Relaxed surfaces of CsAgFNO3 (P-6m2)

Miller indices refer to the conventional cell with roughly a = 5.6 Å, c = 4.7 Å. A slab's termination, or an adsorbate's site, needn't be the most stable one. Unless it was free, the lattice is the bulk crystal's, which may come from another functional.

A (11-21) slab (5 Ag, 5 Cs, 5 F, 5 N and 15 O atoms), relaxed in r2SCAN with the first 11 atoms held:
35
Lattice="7.2502 0 0 0.9629 7.1859 0 0 0 28.0203" pbc="T T F"
O 1.668 6.52 12.694
F 0.963 2.957 12.948
Cs 6.117 5.352 12.948
O 4.588 2.731 13.201
O 5.412 0.957 14.137
N 4.588 1.9 14.137
Ag 2.492 4.295 14.137
O 3.764 2.01 15.073
Cs 0.963 0.842 15.326
F 4.022 5.633 15.326
O 7.647 5.408 15.58
O 6.516 4.302 8.282
Cs 0.985 6.786 8.258
F 3.118 5.097 8.712
O 7.453 2.514 9.085
N 6.681 3.491 9.21
Ag 4.793 6.11 9.543
O 6.063 3.653 10.305
F 5.321 0.204 10.448
Cs 3.041 2.772 10.45
O 1.582 0.131 10.883
Ag 6.736 1.645 11.737
O 3.371 5.528 11.806
N 2.529 6.455 11.79
Ag 5.54 6.857 16.374
O 1.387 3.706 16.492
N 7.805 4.632 16.568
F 5.89 1.234 17.371
O 7.136 4.816 17.609
Cs 4.184 3.507 17.821
O 2.377 0.796 18.336
Ag 8.002 7.099 18.584
N 3.59 6.861 18.823
O 4.749 6.425 18.91
O 2.623 6.116 19.215

A (11-22) slab (6 Ag, 6 Cs, 6 F, 6 N and 18 O atoms), relaxed in r2SCAN with the first 16 atoms held:
42
Lattice="7.2502 0 0 0 9.5482 0 0 0 26.7399" pbc="T T F"
O 3.764 3.809 11.389
O 3.317 8.583 11.771
Cs 6.117 0 12.475
Ag 2.492 1.591 12.475
F 6.117 6.365 12.475
O 2.492 6.705 12.475
N 2.492 7.957 12.475
O 1.668 8.583 13.179
O 1.221 3.809 13.561
F 4.022 1.591 14.265
O 0.396 1.931 14.265
N 0.396 3.183 14.265
Cs 4.022 4.774 14.265
Ag 0.396 6.365 14.265
O 6.822 3.809 14.969
O 6.375 8.583 15.351
O 7.045 9.444 7.945
O 7.217 7.334 8.429
N 6.68 8.423 8.628
Cs 2.767 9.112 8.816
Ag 6.489 1.684 9.23
F 3.069 6.427 9.368
O 5.792 8.581 9.505
O 5.389 3.595 9.955
Cs 0.923 4.971 10.483
O 4.276 1.849 10.602
F 0.976 1.486 10.703
N 4.463 3.092 10.654
Ag 4.706 6.375 10.774
Ag 5.433 1.6 15.965
F 1.913 6.26 16.037
O 5.863 6.623 16.138
N 5.676 7.866 16.086
Cs 1.966 0.197 16.257
O 4.75 8.37 16.785
O 4.346 3.807 17.235
F 7.07 1.653 17.372
Ag 3.65 6.458 17.51
Cs 0.122 4.338 17.924
N 3.459 3.649 18.112
O 2.922 2.56 18.311
O 3.094 4.67 18.794

A (11-21) slab (10 Ag, 10 Cs, 10 F, 10 N and 30 O atoms), relaxed in r2SCAN with the first 22 atoms held:
70
Lattice="9.5482 0 0 0 10.9129 0 0 0 28.274" pbc="T T F"
O 3.809 5.364 12.694
O 8.583 10.821 12.694
Cs 0 2.785 12.948
F 6.365 2.785 12.948
F 1.591 8.241 12.948
Cs 4.774 8.241 12.948
O 3.809 0.205 13.201
O 8.583 5.661 13.201
O 1.931 0.753 14.137
N 3.183 0.753 14.137
Ag 6.365 0.753 14.137
Ag 1.591 6.209 14.137
O 6.705 6.209 14.137
N 7.957 6.209 14.137
O 3.809 1.3 15.073
O 8.583 6.757 15.073
F 1.591 4.177 15.326
Cs 4.774 4.177 15.326
Cs 0 9.633 15.326
F 6.365 9.633 15.326
O 8.583 1.597 15.58
O 3.809 7.054 15.58
Cs 9.171 0.083 8.279
O 9.479 3.22 8.44
F 6.438 10.334 8.63
O 7.393 2.769 8.821
O 1.825 8.812 9.045
N 8.439 3.325 9.17
O 3.614 7.637 9.438
Ag 6.123 8.478 9.613
N 2.945 8.676 9.59
Ag 1.754 3.353 9.812
O 8.514 3.981 10.239
Cs 4.98 1.304 10.26
O 3.396 9.606 10.328
F 1.202 1.298 10.581
Cs 9.516 6.909 10.566
O 3.702 4.195 10.857
F 6.56 6.75 10.871
O 8.503 9.639 10.886
Ag 6.406 4.699 11.771
N 3.145 4.838 11.789
O 1.889 4.924 11.794
N 7.915 10.25 11.802
Ag 1.537 10.282 11.842
O 6.666 10.296 11.844
O 1.892 7.579 16.43
Ag 6.311 7.593 16.432
O 6.663 2.038 16.48
N 7.919 2.124 16.485
Ag 1.632 2.263 16.503
N 3.141 7.625 16.472
F 1.786 0.212 17.403
O 8.476 2.767 17.417
O 3.729 8.236 17.388
Cs 4.742 0.053 17.708
F 5.976 5.664 17.693
O 8.17 8.268 17.946
O 3.74 2.981 18.035
Cs 0.206 5.658 18.014
Ag 6.528 3.609 18.462
N 7.719 9.199 18.683
Ag 1.349 9.397 18.661
O 8.388 10.238 18.836
N 3.665 3.637 19.104
O 6.599 9.063 19.229
O 2.619 4.193 19.453
F 1.664 7.54 19.644
O 4.705 3.742 19.834
Cs 4.397 6.879 19.995

A (10-13) slab (16 Ag, 16 Cs, 16 F, 16 N and 48 O atoms), relaxed in r2SCAN with the first 40 atoms held:
112
Lattice="11.0253 0 0 2.7563 15.0765 0 0 0 28.3093" pbc="T T F"
Ag 2.756 0.695 12.664
Ag 8.269 0.695 12.664
O 5.513 0.372 12.77
O 11.025 0.372 12.77
Cs 2.756 7.477 12.912
Cs 8.269 7.477 12.912
N 2.756 14.259 13.161
N 8.269 14.259 13.161
F 5.513 5.965 13.409
F 11.025 5.965 13.409
O 3.841 13.665 13.356
O 7.185 13.665 13.356
O 9.353 13.665 13.356
O 12.697 13.665 13.356
Ag 2.756 11.236 14.155
Ag 8.269 11.236 14.155
O 5.513 10.914 14.261
O 11.025 10.914 14.261
Cs 5.513 2.942 14.403
Cs 11.025 2.942 14.403
N 5.513 9.724 14.652
N 11.025 9.724 14.652
O 4.428 9.129 14.847
O 6.597 9.129 14.847
O 9.941 9.129 14.847
O 12.11 9.129 14.847
F 2.756 1.43 14.9
F 8.269 1.43 14.9
Ag 5.513 6.701 15.646
Ag 11.025 6.701 15.646
O 2.756 6.378 15.752
O 8.269 6.378 15.752
Cs 5.513 13.483 15.894
Cs 11.025 13.483 15.894
N 2.756 5.189 16.143
N 8.269 5.189 16.143
O 1.672 4.594 16.338
O 3.841 4.594 16.338
O 7.185 4.594 16.338
O 9.353 4.594 16.338
O 3.236 13.723 8.004
O 7.692 13.707 8.047
O 12.641 12.331 8.415
N 2.812 12.591 8.404
N 8.103 12.568 8.439
O 9.302 12.32 8.506
Ag 5.46 13.744 8.466
Cs 2.745 5.357 8.613
Cs 8.246 5.371 8.569
O 3.678 11.749 8.799
O 7.229 11.707 8.765
F 5.544 4.339 9.172
F 11.035 4.371 9.204
O 5.244 9.406 9.607
O 10.683 9.505 9.564
Cs 5.647 1.204 9.817
Cs 10.897 1.22 9.828
O 12.26 8.019 9.78
N 5.547 8.221 9.849
N 11.026 8.321 9.778
Ag 2.724 9.827 9.794
Ag 8.269 9.815 9.805
O 6.766 7.877 9.873
O 10.172 7.438 9.99
O 4.655 7.37 10.071
F 5.501 14.962 10.438
F 8.281 0.084 10.509
Cs 11.034 12.203 11.187
Ag 5.505 5.14 11.303
Ag 11.027 5.158 11.316
O 8.24 4.895 11.447
Cs 5.504 11.931 11.443
O 2.732 4.815 11.496
O 3.851 2.97 11.729
N 2.755 3.566 11.661
N 8.263 3.656 11.679
O 1.681 2.934 11.754
O 7.189 3.031 11.792
O 9.359 3.069 11.787
F 2.752 10.534 11.965
F 8.222 10.525 11.972
F 2.657 11.884 16.308
F 8.33 11.819 16.361
Ag 2.773 2.156 17.145
O 5.39 1.744 17.201
Ag 8.283 2.188 17.201
O 11.227 1.733 17.274
N 5.573 0.588 17.646
Cs 2.43 8.967 17.587
Cs 8.837 9.051 17.584
N 10.994 0.585 17.701
F 11.096 7.405 17.76
O 6.732 0.18 17.888
O 9.821 0.19 17.875
O 7.347 14.91 17.854
F 4.956 6.964 17.973
O 3.687 14.879 17.96
Ag 8.496 12.816 18.5
Ag 2.633 12.864 18.462
Ag 5.699 8.663 18.784
O 10.774 12.592 18.914
F 2.723 3.357 19.003
F 8.291 3.548 18.963
Cs 11.051 4.43 19.006
O 4.546 11.155 19.003
Cs 5.467 4.173 19.092
N 5.744 11.45 19.16
O 6.153 12.612 19.159
O 6.603 10.496 19.313
N 11.138 11.477 19.392
O 12.376 11.248 19.506
O 10.307 10.627 19.727

A (10-11) slab (8 Ag, 8 Cs, 8 F, 8 N and 24 O atoms), relaxed in r2SCAN with the first 20 atoms held:
56
Lattice="7.2502 0 0 3.0586 10.1974 0 0 0 29.7903" pbc="T T F"
Ag 2.492 4.004 13.219
Ag 7.647 9.103 13.219
O 3.317 1.363 13.457
O 8.471 6.462 13.457
Cs 6.117 2.514 13.778
Cs 4.022 7.613 13.778
N 2.492 1.024 14.336
N 7.647 6.123 14.336
O 1.668 1.858 14.776
O 7.647 4.951 14.776
O 6.822 6.957 14.776
O 5.551 10.05 14.776
F 4.022 4.633 14.895
F 9.176 9.732 14.895
Ag 0.396 0.163 16.571
Ag 5.551 5.262 16.571
O 6.375 2.62 16.81
O 4.28 7.719 16.81
Cs 1.926 3.772 17.13
Cs 7.08 8.87 17.13
F 3.426 6.946 8.767
O 7.066 0.515 9.851
Ag 4.907 7.713 9.968
Ag 6.597 2.738 10.168
O 5.668 4.895 10.237
Cs 8.435 6.338 10.271
Cs 2.742 1.052 10.46
N 9.564 10.116 10.824
N 4.674 4.649 10.977
O 4.383 3.447 11.212
O 9.94 8.989 11.166
F 6.392 8.492 11.279
O 5.58 0.507 11.435
F 1.117 3.344 11.465
O 4.012 5.567 11.479
F 2.227 0.897 17.659
N 3.409 7.412 17.665
N 5.625 2.301 17.774
O 3.334 6.235 18.067
O 2.633 8.296 18.087
O 5.676 1.145 18.24
O 4.831 3.146 18.244
F 7.045 5.956 18.172
Ag 3.193 1.405 19.695
Ag 8.456 6.647 19.846
O 7.808 2.659 20.145
O 7.097 9.512 20.144
O 2.565 3.411 20.546
N 1.296 3.537 20.642
Cs 5.032 5.331 20.645
F 3.042 7.258 20.88
Cs 10.085 9.959 20.864
O 8.081 4.54 21.203
N 6.506 8.988 21.161
O 6.759 7.806 21.447
O 5.717 9.678 21.819
